Relaxed structures: P63/mmc Tl(0001) on R-3c In5Cl9(01-12)

11 cells of Tl(0001) on 1 of In5Cl9(01-12), with [5-4-10] along [01-1-1]; the film is strained by +0.5% and −4.9% in the plane and +2.8% along its normal. The learned potential PET-MAD placed the film on the substrate, for up to three pairs of terminations. DFT then relaxed up to 6 Å on each side of the interface, with the rest of the substrate held and the rest of the film rigid, and the same atoms of each slab alone.

The interface (54 Cl, 30 In and 55 Tl atoms), relaxed in r2SCAN+rVV10:
139
Lattice="9.1239 0 0 0 12.2152 0 0 0 48" pbc="T T F"
Cl 0.396 7.384 6.903
Cl 4.962 10.94 6.895
Cl 6.474 2.187 8.069
Cl 1.913 3.922 8.07
In 6.632 8.28 8.314
In 2.072 10.047 8.314
In 5.692 0.031 8.799
In 1.133 6.077 8.803
Cl 3.312 7.181 9.138
Cl 7.875 11.148 9.131
Cl 3.267 0.923 9.235
Cl 7.826 5.187 9.236
In 9.11 2.188 10.252
In 4.555 3.923 10.256
Cl 0.088 8.067 10.362
Cl 4.651 10.259 10.357
Cl 5.923 0.971 11.329
Cl 1.36 5.137 11.328
Cl 5.976 7.271 11.429
Cl 1.416 11.052 11.425
In 3.532 0.007 11.708
In 8.091 6.101 11.708
Cl 2.777 2.178 12.517
Cl 7.339 3.929 12.517
In 2.823 8.152 12.607
In 7.385 10.171 12.607
Cl 8.586 1.021 13.644
Cl 4.024 5.086 13.644
Cl 8.888 7.129 13.789
Cl 4.326 11.194 13.789
In 5.527 2.044 14.826
In 0.965 4.064 14.826
Cl 5.573 8.286 14.915
Cl 1.011 10.037 14.915
In 0.266 0 15.699
In 4.828 6.108 15.699
Cl 2.378 1.157 16.038
Cl 6.94 4.951 16.038
Cl 2.397 7.082 16.001
Cl 6.959 11.241 16.001
Cl 8.263 1.949 17.072
Cl 3.701 4.159 17.072
In 8.263 8.127 17.072
In 3.701 10.196 17.072
Cl 5.024 1.157 18.106
Cl 0.462 4.951 18.106
Cl 5.006 7.082 18.143
Cl 0.444 11.241 18.143
In 7.136 0 18.445
In 2.575 6.108 18.445
Cl 1.83 8.286 19.229
Cl 6.392 10.037 19.229
In 1.876 2.044 19.318
In 6.438 4.064 19.318
Cl 7.639 7.129 20.356
Cl 3.077 11.194 20.356
Cl 7.941 1.021 20.5
Cl 3.379 5.086 20.5
In 4.919 8.473 21.509
Cl 4.554 2.171 21.614
In 0.331 10.049 21.572
Cl 0.022 3.957 21.656
In 8.429 6.16 22.467
In 3.871 12.203 22.469
Cl 1.46 7.247 22.699
Cl 6.014 11.078 22.662
Cl 1.394 0.993 22.796
Cl 5.991 5.069 22.842
In 2.765 4.111 23.432
Cl 7.22 8.06 23.702
Cl 2.694 10.252 23.676
In 7.389 2.293 23.867
Cl 4.05 0.95 24.887
Cl 8.686 5.195 24.899
Cl 8.612 10.988 25.089
In 1.602 0.019 25.198
In 6.207 6.083 25.25
Cl 4.029 7.197 25.19
Cl 0.741 2.073 26.16
Cl 5.623 3.938 26.219
In 1.031 8.16 26.164
In 5.565 10.155 26.187
Cl 2.503 10.845 27.026
Cl 7.087 7.503 27.064
Tl 8.284 4.49 29.189
Tl 2.465 5.541 29.174
Tl 7.426 1.164 29.373
Tl 1.625 2.187 29.436
Tl 4.888 3.295 29.515
Tl 3.375 8.784 29.509
Tl 6.62 10.025 29.467
Tl 4.145 12.19 29.648
Tl 0.084 7.805 29.688
Tl 0.728 11.144 29.726
Tl 5.771 6.548 29.875
Tl 1.214 4.309 32.163
Tl 7.038 3.25 32.254
Tl 6.256 12.138 32.341
Tl 0.36 1.029 32.419
Tl 3.663 1.996 32.427
Tl 2.124 7.558 32.375
Tl 5.397 8.791 32.376
Tl 2.83 10.893 32.429
Tl 4.443 5.285 32.498
Tl 7.895 6.48 32.458
Tl 8.623 9.809 32.459
Tl 4.162 0.046 35.2
Tl 7.48 1.156 35.2
Tl 1.673 2.267 35.2
Tl 4.991 3.377 35.2
Tl 8.309 4.488 35.2
Tl 2.503 5.598 35.2
Tl 5.821 6.709 35.2
Tl 0.015 7.819 35.2
Tl 3.332 8.93 35.2
Tl 6.65 10.04 35.2
Tl 0.844 11.151 35.2
Tl 0.35 1.038 38.054
Tl 3.668 2.148 38.054
Tl 6.985 3.259 38.054
Tl 1.179 4.369 38.054
Tl 4.497 5.48 38.054
Tl 7.815 6.59 38.054
Tl 2.009 7.701 38.054
Tl 5.326 8.811 38.054
Tl 8.644 9.922 38.054
Tl 2.838 11.032 38.054
Tl 6.156 12.143 38.054
Tl 4.176 0.08 40.92
Tl 7.494 1.191 40.92
Tl 1.688 2.301 40.92
Tl 5.005 3.412 40.92
Tl 8.323 4.522 40.92
Tl 2.517 5.633 40.92
Tl 5.835 6.743 40.92
Tl 0.029 7.854 40.92
Tl 3.346 8.964 40.92
Tl 6.664 10.075 40.92
Tl 0.858 11.185 40.92

The slab of R-3c In5Cl9(01-12) alone (54 Cl and 30 In atoms), relaxed in r2SCAN+rVV10:
84
Lattice="9.1239 0 0 0 12.2152 0 0 0 33.6" pbc="T T F"
Cl 0.396 7.384 6.622
Cl 4.962 10.94 6.615
Cl 6.474 2.187 7.789
Cl 1.913 3.922 7.789
In 6.632 8.28 8.033
In 2.072 10.047 8.034
In 5.692 0.031 8.518
In 1.133 6.077 8.522
Cl 3.312 7.181 8.857
Cl 7.875 11.148 8.85
Cl 3.267 0.923 8.954
Cl 7.826 5.187 8.955
In 9.11 2.188 9.971
In 4.555 3.923 9.975
Cl 0.088 8.067 10.081
Cl 4.651 10.259 10.076
Cl 5.923 0.971 11.048
Cl 1.36 5.137 11.048
Cl 5.976 7.271 11.148
Cl 1.416 11.052 11.145
In 3.532 0.007 11.427
In 8.091 6.101 11.428
Cl 2.777 2.178 12.236
Cl 7.339 3.929 12.236
In 2.823 8.152 12.326
In 7.385 10.171 12.326
Cl 8.586 1.021 13.363
Cl 4.024 5.086 13.363
Cl 8.888 7.129 13.508
Cl 4.326 11.194 13.508
In 5.527 2.044 14.545
In 0.965 4.064 14.545
Cl 5.573 8.286 14.635
Cl 1.011 10.037 14.635
In 0.266 0 15.419
In 4.828 6.108 15.419
Cl 2.397 7.082 15.72
Cl 6.959 11.241 15.72
Cl 2.378 1.157 15.757
Cl 6.94 4.951 15.757
Cl 8.263 1.949 16.791
Cl 3.701 4.159 16.791
In 8.263 8.127 16.791
In 3.701 10.196 16.791
Cl 5.024 1.157 17.826
Cl 0.462 4.951 17.826
Cl 5.006 7.082 17.862
Cl 0.444 11.241 17.862
In 7.136 0 18.164
In 2.575 6.108 18.164
Cl 1.83 8.286 18.948
Cl 6.392 10.037 18.948
In 1.876 2.044 19.037
In 6.438 4.064 19.037
Cl 7.639 7.129 20.075
Cl 3.077 11.194 20.075
Cl 7.941 1.021 20.219
Cl 3.379 5.086 20.219
In 4.593 8.096 21.256
In 0.035 10.217 21.258
Cl 4.612 2.168 21.403
Cl 0.052 3.936 21.395
In 8.432 6.125 22.16
In 3.869 12.192 22.162
Cl 1.462 0.937 22.542
Cl 6.027 5.161 22.536
Cl 1.418 7.302 22.455
Cl 5.982 11.022 22.457
Cl 7.312 8.087 23.503
Cl 2.755 10.226 23.501
In 7.427 2.237 23.59
In 2.87 3.862 23.619
Cl 4.109 0.888 24.645
Cl 8.672 5.205 24.637
Cl 4.095 7.233 24.727
Cl 8.659 11.072 24.727
In 6.26 6.104 25.061
In 1.696 12.209 25.064
In 0.64 8.346 25.44
In 5.201 9.97 25.433
Cl 0.897 2.155 25.773
Cl 5.461 3.94 25.764
Cl 7.015 7.452 26.914
Cl 2.45 10.852 26.913

The strained slab of P63/mmc Tl(0001) alone (55 Tl atoms), relaxed in r2SCAN+rVV10:
55
Lattice="9.1239 0 0 0 12.2152 0 0 0 25.6" pbc="T T F"
Tl 4.175 0.002 7.092
Tl 7.495 1.128 7.087
Tl 1.694 2.231 7.087
Tl 4.999 3.349 7.09
Tl 8.327 4.451 7.093
Tl 2.511 5.567 7.083
Tl 5.831 6.674 7.085
Tl 0.025 7.784 7.089
Tl 3.344 8.889 7.09
Tl 6.659 10.003 7.091
Tl 0.857 11.114 7.09
Tl 0.35 0.947 9.944
Tl 3.672 2.053 9.945
Tl 6.984 3.165 9.947
Tl 1.183 4.277 9.947
Tl 7.813 6.497 9.945
Tl 5.329 8.717 9.949
Tl 8.645 9.829 9.947
Tl 4.497 5.388 9.951
Tl 2.01 7.609 9.952
Tl 2.838 10.936 9.952
Tl 6.157 12.045 9.951
Tl 4.188 0.013 12.796
Tl 7.505 1.123 12.796
Tl 1.699 2.234 12.796
Tl 5.017 3.344 12.796
Tl 8.335 4.455 12.796
Tl 2.529 5.565 12.796
Tl 5.846 6.676 12.796
Tl 0.04 7.786 12.796
Tl 3.358 8.897 12.796
Tl 6.676 10.007 12.796
Tl 0.87 11.118 12.796
Tl 0.376 1.005 15.651
Tl 3.693 2.115 15.651
Tl 7.011 3.226 15.651
Tl 1.205 4.336 15.651
Tl 4.523 5.447 15.651
Tl 7.84 6.557 15.651
Tl 2.034 7.668 15.651
Tl 5.352 8.778 15.651
Tl 8.67 9.889 15.651
Tl 2.864 10.999 15.651
Tl 6.182 12.11 15.651
Tl 4.202 0.048 18.517
Tl 7.519 1.158 18.517
Tl 1.713 2.268 18.517
Tl 5.031 3.379 18.517
Tl 8.349 4.489 18.517
Tl 2.543 5.6 18.517
Tl 5.86 6.71 18.517
Tl 0.054 7.821 18.517
Tl 3.372 8.931 18.517
Tl 6.69 10.042 18.517
Tl 0.884 11.152 18.517
